Relaxed crystal structures

Sb2SiS6 (P-31c), relaxed in r2SCAN+rVV10:
{"group": "P-31c", "cell": {"a": 6.225, "c": 11.928}, "sites": [["Sb", "2a", 0, 0, 0.25], ["Sb", "2c", "1/3", "2/3", 0.25], ["Si", "2d", "2/3", "1/3", 0.25], ["S", "12i", 0.0423, 0.3716, 0.6308]]}

Sb2SiS6 (C2), relaxed in r2SCAN+rVV10:
{"group": "C2", "cell": {"a": 10.166, "b": 8.843, "c": 5.317, "beta": 93.95}, "sites": [["Sb", "4c", 0.2075, 0, 0.9423], ["Si", "2a", 0, 0.3159, 0], ["S", "4c", 0.0795, 0.7946, 0.1328], ["S", "4c", 0.1078, 0.4486, 0.7495], ["S", "4c", 0.1281, 0.1871, 0.2496]]}

Sb2SiS6 (C2), relaxed in r2SCAN+rVV10:
{"group": "C2", "cell": {"a": 12.173, "b": 4.324, "c": 10.34, "beta": 122.31}, "sites": [["Si", "2a", 0, 0, 0], ["Sb", "4c", 0.0807, -0.1468, 0.3374], ["S", "4c", 0.1535, 0.2092, 0.2058], ["S", "4c", 0.8966, 0.7521, 0.0813], ["S", "4c", 0.9482, 0.2349, 0.3813]]}

Sb2SiS6 (C2/c), relaxed in r2SCAN+rVV10:
{"group": "C2/c", "cell": {"a": 10.272, "b": 8.793, "c": 11.309, "beta": 117.61}, "sites": [["Sb", "8f", 0.1964, 0.881, 0.2238], ["Si", "4e", 0, 0.1946, 0.25], ["S", "8f", 0.1104, 0.6708, 0.3182], ["S", "8f", 0.0493, 0.3211, 0.1147], ["S", "8f", 0.1834, 0.0658, 0.3862]]}

Sb2SiS6 (C2/c), relaxed in r2SCAN+rVV10:
{"group": "C2/c", "cell": {"a": 21.535, "b": 6.748, "c": 13.376, "beta": 108.49}, "sites": [["Si", "8f", 0.1251, 0.9329, 0.1634], ["Sb", "8f", 0.1373, 0.4241, 0.2198], ["Sb", "8f", 0.1122, 0.9035, 0.4172], ["S", "8f", 0.0565, 0.1722, 0.1264], ["S", "8f", 0.0593, 0.6898, 0.1352], ["S", "8f", 0.1922, 0.9503, 0.3186], ["S", "8f", 0.1911, 0.053, 0.5739], ["S", "8f", 0.1574, 0.5689, 0.4793], ["S", "8f", 0.0908, 0.3964, 0.3681]]}

Sb2SiS6 (P2/c), relaxed in r2SCAN+rVV10:
{"group": "P2/c", "cell": {"a": 4.476, "b": 5.531, "c": 18.75, "beta": 93.3}, "sites": [["Si", "2e", 0, 0.302, 0.25], ["Sb", "4g", 0.1828, 0.1867, 0.0682], ["S", "4g", 0.2168, 0.7554, 0.0289], ["S", "4g", 0.827, 0.0852, 0.1641], ["S", "4g", 0.3345, 0.5442, 0.2098]]}

Sb2SiS6 (P-1), relaxed in r2SCAN+rVV10:
{"group": "P-1", "cell": {"a": 7.554, "b": 6.724, "c": 11.057, "alpha": 114.51, "beta": 115.72, "gamma": 79.2}, "sites": [["Si", "2i", 0.7948, 0.2024, 0.2388], ["Sb", "2i", 0.2151, -0.0408, 0.1829], ["Sb", "2i", 0.9316, 0.7215, 0.2817], ["S", "2i", 0.2139, 0.6184, 0.2115], ["S", "2i", 0.7144, 0.3994, 0.1137], ["S", "2i", 0.6212, 0.3021, 0.368], ["S", "2i", 0.0983, 0.2237, 0.3796], ["S", "2i", 0.739, 0.8754, 0.0889], ["S", "2i", 0.5597, 0.0115, 0.364]]}

Sb2SiS6 (P-4), relaxed in r2SCAN+rVV10:
{"group": "P-4", "cell": {"a": 9.512, "c": 5.081}, "sites": [["Si", "1a", 0, 0, 0], ["Si", "1c", 0.5, 0.5, 0], ["Sb", "4h", 0.3074, 0.1977, 0.9543], ["S", "4h", 0.4875, 0.1063, 0.2738], ["S", "4h", 0.0931, 0.1605, 0.2378], ["S", "4h", 0.3471, 0.4053, 0.2473]]}

Sb2SiS6 (Fdd2), relaxed in r2SCAN+rVV10:
{"group": "Fdd2", "cell": {"a": 10.162, "b": 21.271, "c": 8.852}, "sites": [["Si", "8a", 0, 0, 0.316], ["Sb", "16b", 0.2145, 0.9882, 0.0064], ["S", "16b", 0.0746, 0.033, 0.8007], ["S", "16b", 0.114, 0.9351, 0.444], ["S", "16b", 0.1188, 0.064, 0.1913]]}

Sb2SiS5 (C2/c), relaxed in r2SCAN+rVV10:
{"group": "C2/c", "cell": {"a": 9.066, "b": 9.739, "c": 11.041, "beta": 114.31}, "sites": [["Sb", "8f", 0.1819, 0.845, 0.2124], ["Si", "4e", 0, 0.1372, 0.25], ["S", "4e", 0, 0.6801, 0.25], ["S", "8f", 0.0637, 0.2538, 0.1166], ["S", "8f", 0.1923, 0.0147, 0.384]]}

Sb2SiS6 (Pnn2), relaxed in r2SCAN+rVV10:
{"group": "Pnn2", "cell": {"a": 7.319, "b": 7.506, "c": 8.94}, "sites": [["Si", "2a", 0, 0, 0], ["Sb", "4c", 0.2405, 0.1728, 0.6844], ["S", "4c", 0.2456, -0.0089, 0.1275], ["S", "4c", 1.0017, 0.2393, 0.8741], ["S", "4c", 1.0159, 0.136, 0.4806]]}

Sb2SiS6 (C2/c), relaxed in r2SCAN:
{"group": "C2/c", "cell": {"a": 10.265, "b": 8.917, "c": 11.773, "beta": 116.1}, "sites": [["Sb", "8f", 0.1994, 0.8774, 0.2273], ["Si", "4e", 0, 0.1893, 0.25], ["S", "8f", 0.1078, 0.6713, 0.3156], ["S", "8f", 0.0514, 0.3161, 0.1211], ["S", "8f", 0.1802, 0.0626, 0.3789]]}

Sb2SiS6 (Fdd2), relaxed in r2SCAN:
{"group": "Fdd2", "cell": {"a": 10.202, "b": 22.289, "c": 8.959}, "sites": [["Si", "8a", 0, 0, 0.316], ["Sb", "16b", 0.213, 0.9897, 0.0057], ["S", "16b", 0.0738, 0.0317, 0.8025], ["S", "16b", 0.1142, 0.9382, 0.4434], ["S", "16b", 0.1178, 0.0609, 0.1915]]}
